Relaxed structures from a DFT study of P on C's site next to a vacancy of C in SiC (P63mc); 4H polytype, on the C site with 4 Si at 1.89 Å and the C site with 4 Si at 1.88 to 1.90 Å

They can include metastable forms, forms that only their symmetry keeps from distorting, and reference structures, such as a clean host or a free molecule. Many lattices were held, and may come from another functional. Learned potentials proposed many of the starting structures, and made any amorphous part.

A supercell with the defect (78 C, 1 P and 80 Si atoms, charge +1), relaxed in r2SCAN:
159
Lattice="-6.1558 10.6622 0 7.6948 -2.6655 -10.0772 -12.3116 -5.3311 0" pbc="T T T"
Si -6.151 -5.336 -10.073
Si -1.538 -2.666 -10.075
Si 1.533 -2.675 -10.075
Si 4.607 -2.676 -10.076
Si -3.095 0.014 -10.075
Si -0.006 -0.001 -10.074
Si 3.072 -0.008 -10.075
Si -1.564 2.661 -10.052
Si 1.528 2.665 -10.076
Si -3.094 5.31 -10.053
Si -0.003 5.329 -10.076
C -6.167 -0.056 -8.273
C -7.747 2.682 -8.273
C -6.146 -5.326 -8.189
C -3.063 -5.328 -8.194
C -7.692 -2.672 -8.194
C -4.606 -2.656 -8.193
C -1.533 -2.662 -8.186
C 1.541 -2.674 -8.189
C 4.622 -2.658 -8.191
C -9.229 0.001 -8.199
C -0.004 0.008 -8.187
C 3.075 -0.006 -8.191
C -3.124 0.101 -8.175
C -10.774 2.674 -8.199
C -1.496 2.697 -8.171
C 1.55 2.669 -8.19
C -6.09 5.24 -8.176
C 0.027 5.347 -8.189
C -3.03 5.352 -8.172
Si -6.105 1.806 -8.106
Si -4.607 -6.215 -7.563
Si -3.073 -3.553 -7.561
Si 0.023 -3.581 -7.553
Si -6.148 -3.549 -7.564
Si -7.698 -0.893 -7.582
Si -4.622 -0.876 -7.574
Si -1.55 -0.855 -7.553
Si 1.533 -0.893 -7.561
Si 4.622 -0.883 -7.564
Si -9.242 1.776 -7.584
Si 3.082 1.772 -7.566
Si -7.686 4.43 -7.574
Si 1.552 4.446 -7.562
Si -3.067 7.124 -7.554
Si 0.006 7.12 -7.563
Si 0.021 1.783 -7.55
Si -3.048 1.936 -7.469
Si -4.465 4.39 -7.472
Si -1.492 4.47 -7.548
P -6.081 1.819 -5.855
C -7.693 -6.212 -5.672
C -9.232 -3.565 -5.673
C -6.15 -3.554 -5.668
C -3.074 -3.552 -5.664
C -10.759 -0.884 -5.668
C -7.708 -0.917 -5.679
C -4.589 -0.924 -5.666
C -1.539 -0.884 -5.665
C 1.532 -0.894 -5.671
C -12.318 1.783 -5.67
C -9.265 1.78 -5.679
C 0.033 1.781 -5.658
C -10.772 4.448 -5.667
C -7.714 4.485 -5.666
C -1.515 4.456 -5.651
C -6.154 7.105 -5.665
C -3.069 7.133 -5.665
C -2.991 1.79 -5.599
C -4.566 4.508 -5.603
Si -7.701 -2.69 -5.052
Si 3.071 -0.008 -5.055
Si -13.849 2.679 -5.05
Si -6.157 -5.329 -5.049
Si -10.75 -2.66 -5.042
Si -4.604 -2.694 -5.031
Si -1.537 -2.664 -5.042
Si -6.145 -0.187 -4.998
Si -12.29 0.011 -5.037
Si -9.23 0.001 -5.039
Si -3.063 -0.005 -5.022
Si 0.003 0.001 -5.043
Si -10.795 2.671 -5.049
Si -1.467 2.683 -5.009
Si -7.85 2.768 -4.999
Si -6.153 5.345 -5.022
Si -9.254 5.357 -5.03
Si -3.031 5.381 -5.015
Si -4.618 7.998 -5.043
Si -4.401 2.789 -4.926
C -9.251 -5.337 -3.173
C -10.764 -2.66 -3.156
C -7.695 -2.665 -3.167
C -12.298 0.002 -3.152
C -9.231 0 -3.15
C -0.01 -0.004 -3.161
C -13.858 2.657 -3.169
C -10.769 2.663 -3.163
C -12.326 5.323 -3.161
C -7.699 7.993 -3.152
C -4.625 7.991 -3.159
C -4.622 -2.685 -3.131
C -6.155 -0.013 -3.137
C -3.08 -0.009 -3.14
C -7.703 2.671 -3.139
C -4.596 2.674 -3.094
C -1.521 2.672 -3.129
C -9.253 5.335 -3.129
C -6.164 5.332 -3.141
C -3.07 5.334 -3.138
Si -7.716 -4.444 -2.559
Si -12.319 3.538 -2.555
Si -10.788 -4.44 -2.545
Si -12.294 -1.772 -2.51
Si -9.227 -1.781 -2.516
Si -6.158 -1.8 -2.5
Si -3.082 -1.79 -2.508
Si -13.842 0.879 -2.531
Si -10.768 0.893 -2.514
Si -7.699 0.884 -2.517
Si -4.609 0.878 -2.507
Si -1.538 0.886 -2.515
Si -15.398 3.548 -2.543
Si -9.252 3.562 -2.499
Si -6.157 3.563 -2.507
Si -3.05 3.565 -2.481
Si -10.81 6.199 -2.481
Si -7.707 6.221 -2.508
Si -4.617 6.22 -2.517
Si -6.16 8.883 -2.524
C -10.819 -4.431 -0.663
C -13.858 0.843 -0.653
C -15.401 3.545 -0.652
C -12.334 3.492 -0.686
C -13.917 6.229 -0.689
C -12.306 -1.777 -0.621
C -9.226 -1.781 -0.615
C -6.161 -1.791 -0.612
C -10.77 0.895 -0.613
C -7.694 0.888 -0.625
C -4.626 0.878 -0.621
C -1.554 0.883 -0.625
C -3.078 3.544 -0.605
C -9.245 3.555 -0.611
C -6.163 3.551 -0.62
C -7.718 6.217 -0.616
C -4.624 6.213 -0.625
C -9.248 8.864 -0.616
C -6.163 8.882 -0.631
C -10.862 6.167 -0.534
Si -13.868 2.6 -0.073
Si -15.457 5.346 -0.077
Si -10.773 -2.665 -0.006
Si -7.691 -2.69 0.001
Si -12.308 -0.005 -0.003
Si -0.019 -0.001 -0.011
Si -12.5 5.222 -0.02
Si -3.086 5.317 -0.001
Si -4.625 7.992 -0.013
